Relaxed structures from a DFT study of these cases:
- the reaction O-H* + MoOCl4 → O-MoOCl3* + HCl at a full inhibitor layer of bis(dimethylamino)dimethylsilane (bound by SiMe2(NMe2)2 + H* → SiC4H12N* + C2H7N; 1.8 per nm²), less one molecule per cell, on amorphous Al2O3 with 7.2 OH per nm²
- MoOCl4 adsorbed on a full inhibitor layer of bis(dimethylamino)dimethylsilane (bound by SiMe2(NMe2)2 + H* → SiC4H12N* + C2H7N; 1.8 per nm²), less one molecule per cell, on amorphous Al2O3 with 7.2 OH per nm²
- the reaction O-[C4H12NSi]* + MoOCl4 → O-MoOCl3* + [C4H12NSi]Cl at a full inhibitor layer of bis(dimethylamino)dimethylsilane (bound by SiMe2(NMe2)2 + H* → SiC4H12N* + C2H7N; 1.8 per nm²), less one molecule per cell, on amorphous Al2O3 with 7.2 OH per nm²
- MoOCl4 adsorbed on a full inhibitor layer of bis(dimethylamino)dimethylsilane (bound by SiMe2(NMe2)2 + H* → SiC4H12N* + C2H7N; 1.8 per nm²) on amorphous Al2O3 with 7.2 OH per nm²
- the reaction O-H* + MoOCl4 → O-MoOCl3* + HCl at a full inhibitor layer of bis(dimethylamino)dimethylsilane (bound by SiMe2(NMe2)2 + H* → SiC4H12N* + C2H7N; 1.8 per nm²) on amorphous Al2O3 with 7.2 OH per nm²
- the reaction O-[C4H12NSi]* + MoOCl4 → O-MoCl4(O[C4H12NSi])* at a full inhibitor layer of bis(dimethylamino)dimethylsilane (bound by SiMe2(NMe2)2 + H* → SiC4H12N* + C2H7N; 1.8 per nm²) on amorphous Al2O3 with 7.2 OH per nm²

They can include metastable forms and reference structures, such as a clean host or a free molecule. Learned potentials proposed many of the starting structures, and made any amorphous part.

A slab (Al36C8Cl4H36MoN2O62Si2), relaxed in r2SCAN+rVV10 with the first 52 atoms held:
151
Lattice="10.3634 0 0 -0.0736 10.699 0 0 0 30" pbc="T T F"
H 0.559 4.656 6
H 9.607 0.713 6.199
H 5.632 10.403 6.731
O 0.467 5.129 6.829
O 9.748 10.666 6.761
H 9.216 6.821 7.071
O 5.081 10.394 7.52
H 5.85 3.325 7.611
H 1.074 0.032 7.696
O 8.667 6.339 7.703
O 9.895 2.857 7.856
O 7.309 9.059 7.923
O 7.394 1.112 8.008
O 5.21 2.731 8.013
O 2.407 3.369 8.13
Al 9.449 4.684 8.081
Al 1.776 5.05 8.104
O 2.843 6.349 8.106
Al 8.641 10.293 8.097
O 1.708 0.529 8.281
Al 1.059 2.227 8.485
Al 5.694 1.061 8.626
O 7.882 4.029 8.639
O 9.609 8.793 8.656
Al 8.473 2.212 8.85
Al 5.698 9.097 8.78
Al 8.071 7.672 8.858
O 3.776 9.044 9.201
Al 3.864 3.176 9.336
O 0.419 4.942 9.326
O 9.387 0.712 9.424
Al 3.141 7.388 9.432
O 4.031 1.361 9.509
O 6.329 7.542 9.528
Al 2.936 10.63 9.5
O 5.972 10.427 9.972
Al 6.879 4.149 10.114
O 0.801 2.328 10.245
O 5.134 4.168 10.174
Al 10.305 8.272 10.16
O 1.593 7.613 10.329
O 9.011 7.104 10.36
O 7.605 2.534 10.503
O 2.728 4.054 10.619
Al 0.226 0.58 10.739
O 4.096 6.629 10.674
Al 0.954 4.024 10.781
O 1.936 10.629 10.955
O 7.274 5.504 11.122
Al 5.875 6.843 11.183
O 9.971 9.604 11.252
Al 4.009 4.947 11.604
Al 5.879 10.119 11.649
Al 8.894 5.939 11.704
O 10.061 4.558 11.948
Al 8.008 1.816 12.093
Al 1.983 7.255 12.073
O 9.737 1.323 12.207
O 6.373 8.462 12.219
O 6.878 0.548 12.585
O 2.49 5.65 12.577
O 5.233 5.969 12.619
O 0.267 7.409 12.64
O 4.388 10.515 12.557
Al 2.544 10.406 12.674
O 4.517 3.555 12.765
Al 10.103 9.111 12.889
O 2.729 8.541 13.041
O 7.61 3.123 13.168
O 2.331 1.408 13.345
O 8.621 5.918 13.514
O 0.873 10.23 13.524
Al 0.393 1.211 13.709
Al 3.505 2.582 13.845
Al 6.007 3.339 13.781
Al 9.699 4.377 13.809
Al 7.085 8.552 13.911
O 8.834 8.597 13.948
Al 5.382 0.23 14.068
O 0.346 2.94 14.252
Al 2.283 5.345 14.321
Al 5.143 6.164 14.319
O 5.08 1.9 14.514
O 0.57 5.543 14.541
Al 9.953 7.047 14.47
H 1.248 3.248 14.649
O 2.677 3.751 14.811
O 6.496 7.168 14.8
O 6.673 10.058 14.849
O 9.397 0.974 14.929
O 6.048 4.728 14.915
O 3.495 6.602 14.872
Al 2.818 8.318 14.873
O 3.943 9.818 15.031
Al 7.656 5.62 15.095
O 0.974 8.105 15.151
O 8.671 4.115 15.33
Al 8.161 0.028 15.777
H 0.685 8.791 15.783
Al 9.278 2.544 15.917
O 8.849 6.731 15.936
H 4.021 10.024 15.982
H 8.569 7.582 16.344
O 7.875 1.566 16.736
O 8.493 9.347 16.745
O 2.815 8.254 16.822
O 0.156 2.826 17.066
H 2.254 5.618 17.219
Cl 1.149 10.54 17.163
H 5.645 3.491 17.328
H 5.668 5.661 17.258
H 5.084 7.328 17.262
H 4.98 1.878 17.377
H 0.63 2.082 17.443
H 9.167 9.449 17.424
H 3.012 4.073 17.595
C 5.578 2.592 17.945
H 7.454 4.713 17.898
C 5.372 6.493 17.901
C 2.63 4.997 18.034
H 9.212 4.738 18.123
Si 7.28 1.937 18.288
Cl 4.291 10.173 18.305
Mo 2.394 8.758 18.447
H 6.24 6.805 18.481
C 8.254 4.521 18.612
H 1.765 4.747 18.65
Cl 0.338 7.685 18.563
H 6.885 10.232 18.768
H 5.043 2.839 18.862
Si 3.951 5.911 18.945
N 8.195 3.15 19.082
C 7.42 0.375 19.283
H 8.47 0.116 19.442
H 8.128 5.223 19.448
O 3.207 7.432 19.353
H 10.247 3.038 19.556
C 9.267 2.888 20.026
H 6.943 0.477 20.26
H 2.896 3.685 20.341
N 4.452 5.105 20.347
Cl 1.843 10.057 20.31
H 9.221 1.872 20.411
H 6.107 6.367 20.673
H 9.188 3.576 20.877
C 3.702 4.036 20.984
C 5.599 5.521 21.135
H 4.362 3.185 21.191
H 6.32 4.7 21.23
H 3.269 4.362 21.937
H 5.293 5.826 22.142

A slab (Al36C4Cl4H25MoNO62Si), relaxed in r2SCAN+rVV10 with the first 52 atoms held:
134
Lattice="10.3634 0 0 -0.0736 10.699 0 0 0 27.5" pbc="T T F"
H 0.559 4.656 6
H 9.607 0.713 6.199
H 5.632 10.403 6.731
O 0.467 5.129 6.829
O 9.748 10.666 6.761
H 9.216 6.821 7.071
O 5.081 10.394 7.52
H 5.85 3.325 7.611
H 1.074 0.032 7.696
O 8.667 6.339 7.703
O 9.895 2.857 7.856
O 7.309 9.059 7.923
O 7.394 1.112 8.008
O 5.21 2.731 8.013
O 2.407 3.369 8.13
Al 9.449 4.684 8.081
Al 1.776 5.05 8.104
O 2.843 6.349 8.106
Al 8.641 10.293 8.097
O 1.708 0.529 8.281
Al 1.059 2.227 8.485
Al 5.694 1.061 8.626
O 7.882 4.029 8.639
O 9.609 8.793 8.656
Al 8.473 2.212 8.85
Al 5.698 9.097 8.78
Al 8.071 7.672 8.858
O 3.776 9.044 9.201
Al 3.864 3.176 9.336
O 0.419 4.942 9.326
O 9.387 0.712 9.424
Al 3.141 7.388 9.432
O 4.031 1.361 9.509
O 6.329 7.542 9.528
Al 2.936 10.63 9.5
O 5.972 10.427 9.972
Al 6.879 4.149 10.114
O 0.801 2.328 10.245
O 5.134 4.168 10.174
Al 10.305 8.272 10.16
O 1.593 7.613 10.329
O 9.011 7.104 10.36
O 7.605 2.534 10.503
O 2.728 4.054 10.619
Al 0.226 0.58 10.739
O 4.096 6.629 10.674
Al 0.954 4.024 10.781
O 1.936 10.629 10.955
O 7.274 5.504 11.122
Al 5.875 6.843 11.183
O 9.971 9.604 11.252
Al 4.009 4.947 11.604
Al 5.901 10.114 11.637
Al 8.886 5.939 11.714
O 10.044 4.544 11.951
Al 8.025 1.818 12.084
Al 1.989 7.261 12.081
O 9.748 1.318 12.217
O 6.38 8.445 12.197
O 4.394 10.521 12.478
O 6.881 0.569 12.571
O 2.475 5.644 12.569
O 5.231 5.976 12.619
O 4.528 3.555 12.748
O 0.261 7.421 12.656
Al 2.561 10.382 12.696
Al 10.089 9.125 12.895
O 2.738 8.521 13.064
O 7.673 3.115 13.202
O 2.306 1.424 13.322
O 8.594 5.925 13.533
O 0.887 10.21 13.535
Al 0.41 1.19 13.709
Al 3.492 2.596 13.809
Al 6.028 3.329 13.769
Al 9.625 4.355 13.81
Al 7.062 8.489 13.885
Al 5.34 0.238 14.012
O 8.81 8.628 13.958
O 0.28 2.901 14.348
Al 2.262 5.357 14.316
Al 5.139 6.135 14.324
Al 9.951 7.018 14.428
O 5.063 1.907 14.489
O 0.538 5.49 14.52
H 1.218 3.249 14.659
O 2.622 3.735 14.788
O 6.483 7.148 14.842
O 6.598 9.995 14.77
O 6.041 4.699 14.883
O 3.499 6.573 14.872
Al 2.842 8.324 14.94
O 3.811 10.02 14.869
O 9.438 0.879 14.951
Al 7.623 5.624 15.244
O 0.993 8.012 15.165
O 8.672 4.137 15.387
Al 8.02 10.664 15.65
Al 9.218 2.502 15.844
H 3.677 10.356 15.775
O 8.912 6.79 15.939
H 0.881 8.064 16.122
O 7.633 1.599 16.333
H 8.598 7.636 16.322
O 2.945 8.485 16.727
O 8.313 9.426 16.83
H 5.45 0.877 16.932
H 3.496 2.21 17.012
H 7.184 1.829 17.151
O 6.965 5.499 17.227
O 10.214 2.447 17.257
H 0.509 10.361 17.363
H 8.9 9.616 17.564
H 5.397 9.912 17.563
N 3.637 0.24 17.721
C 5.08 0.22 17.726
H 1.999 1.572 17.724
H 0.012 3.269 17.723
C 3.086 1.574 17.807
Si 2.704 9.414 18.008
C 0.907 9.841 18.239
H 0.349 8.91 18.391
H 5.478 0.606 18.68
H 3.374 2.055 18.759
Mo 6.931 5.301 18.888
H 0.732 10.479 19.108
Cl 6.945 3.007 19.23
Cl 4.711 5.231 19.417
H 4.467 8.356 19.36
Cl 9.159 5.197 19.455
C 3.425 8.632 19.535
Cl 6.98 7.433 19.714
H 2.872 7.716 19.763
H 3.38 9.286 20.407

A slab (Al36C4Cl4H25MoNO62Si), relaxed in r2SCAN+rVV10 with the first 52 atoms held:
134
Lattice="10.3634 0 0 -0.0736 10.699 0 0 0 27.5" pbc="T T F"
H 0.559 4.656 6
H 9.607 0.713 6.199
H 5.632 10.403 6.731
O 0.467 5.129 6.829
O 9.748 10.666 6.761
H 9.216 6.821 7.071
O 5.081 10.394 7.52
H 5.85 3.325 7.611
H 1.074 0.032 7.696
O 8.667 6.339 7.703
O 9.895 2.857 7.856
O 7.309 9.059 7.923
O 7.394 1.112 8.008
O 5.21 2.731 8.013
O 2.407 3.369 8.13
Al 9.449 4.684 8.081
Al 1.776 5.05 8.104
O 2.843 6.349 8.106
Al 8.641 10.293 8.097
O 1.708 0.529 8.281
Al 1.059 2.227 8.485
Al 5.694 1.061 8.626
O 7.882 4.029 8.639
O 9.609 8.793 8.656
Al 8.473 2.212 8.85
Al 5.698 9.097 8.78
Al 8.071 7.672 8.858
O 3.776 9.044 9.201
Al 3.864 3.176 9.336
O 0.419 4.942 9.326
O 9.387 0.712 9.424
Al 3.141 7.388 9.432
O 4.031 1.361 9.509
O 6.329 7.542 9.528
Al 2.936 10.63 9.5
O 5.972 10.427 9.972
Al 6.879 4.149 10.114
O 0.801 2.328 10.245
O 5.134 4.168 10.174
Al 10.305 8.272 10.16
O 1.593 7.613 10.329
O 9.011 7.104 10.36
O 7.605 2.534 10.503
O 2.728 4.054 10.619
Al 0.226 0.58 10.739
O 4.096 6.629 10.674
Al 0.954 4.024 10.781
O 1.936 10.629 10.955
O 7.274 5.504 11.122
Al 5.875 6.843 11.183
O 9.971 9.604 11.252
Al 4.009 4.947 11.604
Al 5.901 10.113 11.638
Al 8.884 5.94 11.718
O 10.048 4.55 11.953
Al 8.028 1.82 12.084
Al 1.99 7.261 12.079
O 9.75 1.317 12.22
O 6.388 8.444 12.199
O 4.393 10.528 12.479
O 6.885 0.568 12.569
O 2.474 5.643 12.564
O 5.233 5.98 12.619
O 0.268 7.427 12.666
Al 2.561 10.39 12.682
O 4.525 3.563 12.756
Al 10.095 9.128 12.897
O 2.742 8.524 13.056
O 7.674 3.118 13.198
O 2.316 1.424 13.324
O 8.604 5.937 13.539
O 0.895 10.216 13.528
Al 0.418 1.196 13.712
Al 3.501 2.592 13.824
Al 6.031 3.332 13.767
Al 9.633 4.365 13.815
Al 7.069 8.485 13.887
Al 5.353 0.244 14.011
O 8.821 8.646 13.979
O 0.28 2.908 14.338
Al 2.27 5.344 14.308
Al 5.147 6.132 14.324
Al 9.97 7.028 14.444
O 5.077 1.911 14.485
O 0.551 5.503 14.529
H 1.219 3.248 14.661
O 2.62 3.728 14.792
O 6.605 9.991 14.762
O 6.047 4.7 14.887
O 3.499 6.561 14.862
O 6.489 7.146 14.852
Al 2.865 8.321 14.917
O 3.883 9.988 14.875
O 9.457 0.871 14.963
O 1.004 8.054 15.188
Al 7.627 5.626 15.259
O 8.671 4.14 15.383
Al 8.037 10.643 15.625
Al 9.196 2.498 15.848
H 3.898 10.086 15.841
O 8.93 6.784 15.948
H 0.756 8.402 16.058
O 7.606 1.568 16.287
H 8.649 7.64 16.333
O 3.132 8.543 16.68
O 8.416 9.425 16.82
H 6.997 1.835 16.978
H 1.731 10.666 17.157
O 10.194 2.479 17.251
O 6.979 5.474 17.255
H 1.094 6.142 17.493
H 7.77 9.276 17.515
H 0.109 3.313 17.631
H 0.115 0.087 17.693
H 2.791 5.679 17.673
C 1.044 10.458 17.976
C 1.993 6.291 18.101
Si 2.515 8.079 18.082
N 1.047 9.053 18.308
H 1.407 0.379 18.839
Mo 7.06 5.232 18.914
Cl 6.958 2.929 19.132
H 1.793 5.913 19.105
H 9.478 9.121 19.072
C 0.091 8.704 19.326
H 0 7.623 19.424
H 4.604 8.058 19.406
Cl 9.27 5.022 19.459
C 3.638 8.558 19.492
H 3.81 9.638 19.476
Cl 4.922 5.235 19.723
Cl 7.217 7.402 19.7
H 0.378 9.122 20.305
H 3.208 8.293 20.46

A slab (Al36C4Cl4H25MoNO62Si), relaxed in r2SCAN+rVV10 with the first 52 atoms held:
134
Lattice="10.3634 0 0 -0.0736 10.699 0 0 0 27.5" pbc="T T F"
H 0.559 4.656 6
H 9.607 0.713 6.199
H 5.632 10.403 6.731
O 0.467 5.129 6.829
O 9.748 10.666 6.761
H 9.216 6.821 7.071
O 5.081 10.394 7.52
H 5.85 3.325 7.611
H 1.074 0.032 7.696
O 8.667 6.339 7.703
O 9.895 2.857 7.856
O 7.309 9.059 7.923
O 7.394 1.112 8.008
O 5.21 2.731 8.013
O 2.407 3.369 8.13
Al 9.449 4.684 8.081
Al 1.776 5.05 8.104
O 2.843 6.349 8.106
Al 8.641 10.293 8.097
O 1.708 0.529 8.281
Al 1.059 2.227 8.485
Al 5.694 1.061 8.626
O 7.882 4.029 8.639
O 9.609 8.793 8.656
Al 8.473 2.212 8.85
Al 5.698 9.097 8.78
Al 8.071 7.672 8.858
O 3.776 9.044 9.201
Al 3.864 3.176 9.336
O 0.419 4.942 9.326
O 9.387 0.712 9.424
Al 3.141 7.388 9.432
O 4.031 1.361 9.509
O 6.329 7.542 9.528
Al 2.936 10.63 9.5
O 5.972 10.427 9.972
Al 6.879 4.149 10.114
O 0.801 2.328 10.245
O 5.134 4.168 10.174
Al 10.305 8.272 10.16
O 1.593 7.613 10.329
O 9.011 7.104 10.36
O 7.605 2.534 10.503
O 2.728 4.054 10.619
Al 0.226 0.58 10.739
O 4.096 6.629 10.674
Al 0.954 4.024 10.781
O 1.936 10.629 10.955
O 7.274 5.504 11.122
Al 5.875 6.843 11.183
O 9.971 9.604 11.252
Al 4.009 4.947 11.604
Al 5.893 10.109 11.636
Al 8.889 5.944 11.719
O 10.049 4.548 11.953
Al 8.025 1.816 12.084
Al 1.986 7.258 12.08
O 9.75 1.321 12.217
O 6.386 8.445 12.202
O 4.394 10.532 12.488
O 6.88 0.559 12.575
O 2.482 5.646 12.574
O 5.227 5.982 12.621
O 0.255 7.408 12.642
O 4.526 3.554 12.749
Al 2.563 10.39 12.673
Al 10.108 9.116 12.896
O 2.727 8.531 13.057
O 7.667 3.111 13.196
O 2.327 1.416 13.339
O 8.6 5.93 13.538
O 0.892 10.223 13.525
Al 0.425 1.207 13.706
Al 3.513 2.587 13.83
Al 6.028 3.334 13.763
Al 9.64 4.367 13.814
Al 7.077 8.484 13.889
Al 5.405 0.237 14.009
O 8.829 8.636 13.974
O 0.298 2.92 14.332
Al 2.274 5.35 14.32
Al 5.137 6.145 14.327
Al 9.953 7.02 14.442
O 5.089 1.901 14.487
O 0.554 5.508 14.528
H 1.231 3.258 14.654
O 2.64 3.734 14.796
O 6.485 7.15 14.847
O 6.669 9.994 14.782
O 6.034 4.704 14.877
O 3.489 6.585 14.884
Al 2.841 8.331 14.931
O 4.007 9.889 14.885
O 9.472 0.904 14.957
O 0.97 8.065 15.146
Al 7.615 5.621 15.257
O 8.662 4.129 15.371
Al 8.099 10.628 15.646
Al 9.185 2.502 15.851
O 8.915 6.77 15.941
H 0.665 8.596 15.891
H 4.086 9.929 15.851
O 7.638 1.53 16.34
H 8.642 7.611 16.361
O 2.975 8.629 16.703
O 8.602 9.406 16.785
H 3.129 0.577 17.008
H 7.032 1.784 17.041
O 6.976 5.47 17.208
O 10.16 2.522 17.28
H 1.694 1.576 17.393
H 8.723 9.632 17.708
C 2.427 0.861 17.792
H 10.245 3.351 17.753
H 0.171 7.627 18.025
Si 2.389 8.788 18.179
N 1.674 10.401 18.317
H 1.497 6.533 18.374
H 2.985 1.39 18.584
C 1.091 7.521 18.606
H 0.024 0.759 18.825
Mo 6.828 5.208 18.857
Cl 6.645 2.899 19.12
Cl 4.566 5.247 19.246
H 4.516 9.532 19.209
C 0.713 0.027 19.268
H 4.248 7.784 19.381
C 3.768 8.769 19.437
Cl 9.004 4.931 19.557
H 0.101 9.829 19.572
H 0.828 7.526 19.666
Cl 6.918 7.306 19.765
H 1.134 0.499 20.169
H 3.411 8.921 20.457

A slab (Al36C4Cl4H25MoNO62Si), relaxed in r2SCAN+rVV10 with the first 52 atoms held:
134
Lattice="10.3634 0 0 -0.0736 10.699 0 0 0 27.5" pbc="T T F"
H 0.559 4.656 6
H 9.607 0.713 6.199
H 5.632 10.403 6.731
O 0.467 5.129 6.829
O 9.748 10.666 6.761
H 9.216 6.821 7.071
O 5.081 10.394 7.52
H 5.85 3.325 7.611
H 1.074 0.032 7.696
O 8.667 6.339 7.703
O 9.895 2.857 7.856
O 7.309 9.059 7.923
O 7.394 1.112 8.008
O 5.21 2.731 8.013
O 2.407 3.369 8.13
Al 9.449 4.684 8.081
Al 1.776 5.05 8.104
O 2.843 6.349 8.106
Al 8.641 10.293 8.097
O 1.708 0.529 8.281
Al 1.059 2.227 8.485
Al 5.694 1.061 8.626
O 7.882 4.029 8.639
O 9.609 8.793 8.656
Al 8.473 2.212 8.85
Al 5.698 9.097 8.78
Al 8.071 7.672 8.858
O 3.776 9.044 9.201
Al 3.864 3.176 9.336
O 0.419 4.942 9.326
O 9.387 0.712 9.424
Al 3.141 7.388 9.432
O 4.031 1.361 9.509
O 6.329 7.542 9.528
Al 2.936 10.63 9.5
O 5.972 10.427 9.972
Al 6.879 4.149 10.114
O 0.801 2.328 10.245
O 5.134 4.168 10.174
Al 10.305 8.272 10.16
O 1.593 7.613 10.329
O 9.011 7.104 10.36
O 7.605 2.534 10.503
O 2.728 4.054 10.619
Al 0.226 0.58 10.739
O 4.096 6.629 10.674
Al 0.954 4.024 10.781
O 1.936 10.629 10.955
O 7.274 5.504 11.122
Al 5.875 6.843 11.183
O 9.971 9.604 11.252
Al 4.009 4.947 11.604
Al 5.894 10.104 11.632
Al 8.885 5.939 11.72
O 10.046 4.543 11.951
Al 8.024 1.82 12.085
Al 1.992 7.258 12.08
O 9.746 1.314 12.219
O 6.387 8.449 12.206
O 4.391 10.534 12.472
O 6.864 0.574 12.569
O 2.486 5.646 12.577
O 5.229 5.983 12.622
O 4.538 3.551 12.742
O 0.269 7.419 12.653
Al 2.562 10.389 12.676
Al 10.099 9.121 12.896
O 2.735 8.531 13.055
O 7.675 3.113 13.203
O 2.32 1.418 13.333
O 8.601 5.926 13.538
O 0.895 10.214 13.53
Al 0.414 1.193 13.71
Al 3.507 2.594 13.809
Al 6.034 3.342 13.77
Al 9.625 4.361 13.817
Al 7.077 8.492 13.9
Al 5.404 0.255 13.977
O 8.826 8.626 13.964
O 0.291 2.905 14.341
Al 2.272 5.357 14.326
Al 5.152 6.146 14.33
Al 9.953 7.013 14.428
O 5.078 1.906 14.491
O 0.549 5.491 14.52
H 1.219 3.251 14.658
O 2.648 3.736 14.793
O 6.649 10.018 14.774
O 6.041 4.705 14.882
O 3.503 6.589 14.887
O 6.489 7.157 14.857
Al 2.85 8.329 14.919
O 3.954 9.927 14.864
O 9.455 0.887 14.959
O 1.008 8.017 15.161
Al 7.62 5.618 15.31
O 8.679 4.128 15.391
Al 8.054 10.67 15.68
H 3.995 10.07 15.816
Al 9.237 2.504 15.861
O 8.934 6.791 15.941
H 0.841 8.15 16.101
H 8.627 7.628 16.348
O 7.654 1.593 16.378
O 2.951 8.604 16.725
O 8.353 9.412 16.834
H 3.425 2.04 16.898
H 5.414 0.825 17.044
H 7.278 1.842 17.23
O 10.277 2.433 17.242
O 6.984 5.491 17.207
H 0.474 10.368 17.514
H 8.746 9.596 17.688
H 1.958 1.524 17.782
C 3.047 1.553 17.809
H 5.386 9.905 17.827
N 3.634 0.248 17.949
C 5.072 0.224 17.896
H 10.234 3.158 17.87
Si 2.661 9.353 18.101
C 0.885 9.802 18.355
H 0.31 8.877 18.475
H 3.387 2.197 18.636
H 5.48 0.708 18.796
Mo 7.044 5.291 18.878
Cl 7.044 2.953 19.213
H 0.739 10.397 19.26
Cl 9.289 5.163 19.421
H 4.455 8.268 19.421
Cl 4.861 5.206 19.621
C 3.411 8.542 19.578
Cl 7.129 7.459 19.682
H 2.864 7.617 19.779
H 3.344 9.168 20.471

A slab (Al36C4Cl4H25MoNO62Si), relaxed in r2SCAN+rVV10 with the first 52 atoms held:
134
Lattice="10.3634 0 0 -0.0736 10.699 0 0 0 27.5" pbc="T T F"
H 0.559 4.656 6
H 9.607 0.713 6.199
H 5.632 10.403 6.731
O 0.467 5.129 6.829
O 9.748 10.666 6.761
H 9.216 6.821 7.071
O 5.081 10.394 7.52
H 5.85 3.325 7.611
H 1.074 0.032 7.696
O 8.667 6.339 7.703
O 9.895 2.857 7.856
O 7.309 9.059 7.923
O 7.394 1.112 8.008
O 5.21 2.731 8.013
O 2.407 3.369 8.13
Al 9.449 4.684 8.081
Al 1.776 5.05 8.104
O 2.843 6.349 8.106
Al 8.641 10.293 8.097
O 1.708 0.529 8.281
Al 1.059 2.227 8.485
Al 5.694 1.061 8.626
O 7.882 4.029 8.639
O 9.609 8.793 8.656
Al 8.473 2.212 8.85
Al 5.698 9.097 8.78
Al 8.071 7.672 8.858
O 3.776 9.044 9.201
Al 3.864 3.176 9.336
O 0.419 4.942 9.326
O 9.387 0.712 9.424
Al 3.141 7.388 9.432
O 4.031 1.361 9.509
O 6.329 7.542 9.528
Al 2.936 10.63 9.5
O 5.972 10.427 9.972
Al 6.879 4.149 10.114
O 0.801 2.328 10.245
O 5.134 4.168 10.174
Al 10.305 8.272 10.16
O 1.593 7.613 10.329
O 9.011 7.104 10.36
O 7.605 2.534 10.503
O 2.728 4.054 10.619
Al 0.226 0.58 10.739
O 4.096 6.629 10.674
Al 0.954 4.024 10.781
O 1.936 10.629 10.955
O 7.274 5.504 11.122
Al 5.875 6.843 11.183
O 9.971 9.604 11.252
Al 4.009 4.947 11.604
Al 8.888 5.931 11.694
Al 5.938 10.134 11.659
O 10.069 4.556 11.971
Al 8.061 1.769 12.058
Al 1.976 7.276 12.075
O 9.806 1.366 12.204
O 6.323 8.408 12.177
O 7.228 0.321 12.45
O 4.439 10.584 12.529
O 2.455 5.645 12.57
O 5.233 5.946 12.609
O 0.256 7.46 12.68
Al 2.56 10.364 12.734
O 4.481 3.573 12.808
Al 10.048 9.173 12.9
O 2.736 8.512 13.047
O 7.563 2.982 13.219
O 2.264 1.443 13.308
O 8.627 5.951 13.505
O 0.869 10.221 13.551
Al 0.394 1.221 13.719
Al 3.471 2.55 13.784
Al 5.978 3.27 13.825
Al 9.743 4.377 13.829
Al 7.024 8.531 13.825
O 8.78 8.637 13.983
Al 5.055 0.105 14.235
Al 2.262 5.429 14.311
Al 5.127 6.147 14.304
O 0.189 2.879 14.428
Al 9.95 7.074 14.414
O 4.978 1.863 14.534
O 0.555 5.544 14.564
O 2.573 3.732 14.811
O 6.498 7.143 14.779
O 6.484 9.98 14.759
H 1.622 3.368 14.878
O 6.016 4.703 14.902
O 3.504 6.577 14.863
O 3.59 10.013 14.925
O 9.407 0.82 14.952
Al 2.818 8.381 14.97
Al 7.607 5.625 15.052
O 0.966 8.033 15.216
O 8.633 4.19 15.301
Al 9.103 2.51 15.638
Al 7.943 10.649 15.592
O 8.837 6.767 15.956
O 7.52 1.612 16.169
H 0.972 7.915 16.179
H 8.523 7.634 16.317
H 3.52 0 16.416
H 1.203 10.515 16.648
H 1.707 1.535 16.849
O 2.887 8.271 16.786
O 8.286 9.408 16.771
H 6.959 1.996 16.852
H 9.691 6.136 17.043
C 1.781 0.539 17.29
O 9.793 2.653 17.318
N 3.211 0.162 17.418
H 3.883 2.166 17.519
H 5.795 9.16 17.563
H 8.579 9.626 17.657
H 5.067 0.939 18.039
Cl 0.21 5.74 18.011
Si 3.364 9.103 18.047
C 4.016 1.225 18.056
H 1.312 0.566 18.271
Cl 7.334 3.899 18.285
C 5.167 8.94 18.431
H 5.36 7.896 18.699
Mo 9.446 3.012 19.039
H 3.699 1.361 19.089
H 1.224 8.965 19.285
H 5.496 9.555 19.271
C 2.285 8.938 19.54
O 8.919 1.54 19.617
Cl 1.306 2.988 19.681
H 2.473 7.972 20.015
H 2.482 9.713 20.284
Cl 9.039 4.409 20.854
